Relaxed structures: R3m GeTe(11-20) on I-42d CdSnAs2(110)

2 cells of GeTe(11-20) on 1 of CdSnAs2(110), with [1-102] along [1-11]; the film is strained by +2.4% and −2.3% in the plane and −0.6% along its normal. The learned potential PET-MAD placed the film on the substrate, for up to three pairs of terminations. DFT then relaxed up to 6 Å on each side of the interface, with the rest of the substrate held and the rest of the film rigid, and the same atoms of each slab alone.

The interface (22 As, 11 Cd, 22 Ge, 11 Sn and 22 Te atoms), relaxed in r2SCAN+rVV10:
88
Lattice="7.3937 0 0 -2.3263 7.0182 0 0 0 60.48" pbc="T T F"
As 2.459 6.305 7.671
As -0.15 2.714 7.94
Sn 6.97 0.182 8.53
Cd 2.219 3.846 8.526
Cd 1.462 6.981 10.059
Sn 6.2 3.55 10.189
As -1.072 6.177 10.221
As 3.746 2.615 10.261
Cd 7.38 0.013 12.408
As 0.027 2.658 12.359
Sn 2.511 3.5 12.389
As 2.559 6.132 12.361
Sn 3.697 0 14.539
As 3.737 2.616 14.519
Cd -1.163 3.509 14.539
As -1.1 6.157 14.558
Sn 0 0 16.703
As 0.04 2.616 16.722
Cd 2.534 3.509 16.703
As 2.597 6.157 16.683
As -1.123 6.125 18.848
Cd 3.697 0 18.867
As 3.76 2.648 18.886
Sn -1.163 3.509 18.867
Cd 0 0 21.031
As 0.063 2.648 21.012
Sn 2.534 3.509 21.031
As 2.574 6.125 21.051
Sn 3.697 0 23.195
As 3.737 2.616 23.176
Cd -1.163 3.509 23.195
As -1.1 6.157 23.215
Cd 2.494 3.51 25.317
As 2.59 6.152 25.339
Sn 5.065 7.015 25.34
As 0.01 2.62 25.412
As -1.067 6.136 27.441
As 3.779 2.639 27.455
Cd 3.772 0.009 27.56
Sn -1.16 3.52 27.579
Cd 4.775 6.929 29.373
Sn 2.48 3.533 29.522
As -0.016 2.608 29.764
As 2.275 6.11 29.877
Ge 5.29 0.419 31.991
Te 3.123 2.317 32.012
Ge 0.357 4.078 32.013
Te -1.748 5.863 32.002
Ge 1.603 0.471 33.992
Te -0.585 2.396 33.992
Ge 4.204 4.067 33.951
Te 1.943 5.905 34.019
Ge 5.262 0.522 36.117
Te 3.135 2.404 36.112
Ge 0.416 3.992 36.097
Te -1.737 5.89 36.114
Ge 1.605 0.524 38.162
Te -0.571 2.388 38.161
Ge 4.139 4.033 38.162
Te 1.962 5.897 38.161
Ge 5.302 0.524 40.239
Te 3.126 2.388 40.237
Ge 0.442 4.033 40.239
Te -1.734 5.897 40.237
Ge 1.605 0.524 42.316
Te -0.571 2.388 42.314
Ge 4.139 4.033 42.316
Te 1.962 5.897 42.314
Ge 5.302 0.524 44.392
Te 3.126 2.388 44.391
Ge 0.442 4.033 44.392
Te -1.734 5.897 44.391
Ge 1.605 0.524 46.469
Te -0.571 2.388 46.467
Ge 4.139 4.033 46.469
Te 1.962 5.897 46.467
Ge 5.239 0.645 48.432
Ge 0.379 4.154 48.432
Te 3.142 2.384 48.512
Te -1.718 5.893 48.512
Te -0.523 2.424 50.709
Te 2.01 5.933 50.709
Ge 1.726 0.668 50.915
Ge 4.26 4.177 50.915
Ge 5.364 0.795 52.509
Ge 0.504 4.304 52.509
Te 3.179 2.385 52.778
Te -1.681 5.894 52.778

The strained slab of R3m GeTe(11-20) alone (22 Ge and 22 Te atoms), relaxed in r2SCAN+rVV10:
44
Lattice="7.3937 0 0 -2.3263 7.0182 0 0 0 34.56" pbc="T T F"
Te 3.175 2.377 6.9
Te -1.685 5.886 6.9
Ge 5.371 0.806 7.15
Ge 0.512 4.316 7.149
Ge 1.768 0.634 8.725
Ge 4.302 4.143 8.726
Te -0.512 2.433 8.933
Te 2.022 5.942 8.934
Te 3.146 2.367 11.091
Te -1.714 5.876 11.091
Ge 5.248 0.634 11.202
Ge 0.388 4.143 11.202
Ge 1.617 0.498 13.13
Te -0.56 2.362 13.128
Ge 4.15 4.007 13.13
Te 1.974 5.871 13.128
Ge 5.313 0.498 15.206
Te 3.137 2.362 15.204
Ge 0.453 4.007 15.206
Te -1.723 5.871 15.204
Ge 1.617 0.498 17.283
Te -0.56 2.362 17.281
Ge 4.15 4.007 17.283
Te 1.974 5.871 17.281
Ge 5.313 0.498 19.36
Te 3.137 2.362 19.358
Ge 0.453 4.007 19.36
Te -1.723 5.871 19.358
Ge 1.617 0.498 21.436
Te -0.56 2.362 21.434
Ge 4.15 4.007 21.436
Te 1.974 5.871 21.434
Ge 5.251 0.619 23.399
Ge 0.391 4.128 23.399
Te 3.154 2.358 23.479
Te -1.706 5.867 23.479
Te -0.512 2.398 25.676
Te 2.022 5.907 25.676
Ge 1.737 0.642 25.882
Ge 4.271 4.151 25.882
Ge 5.375 0.769 27.476
Ge 0.515 4.278 27.476
Te 3.19 2.359 27.745
Te -1.67 5.868 27.745
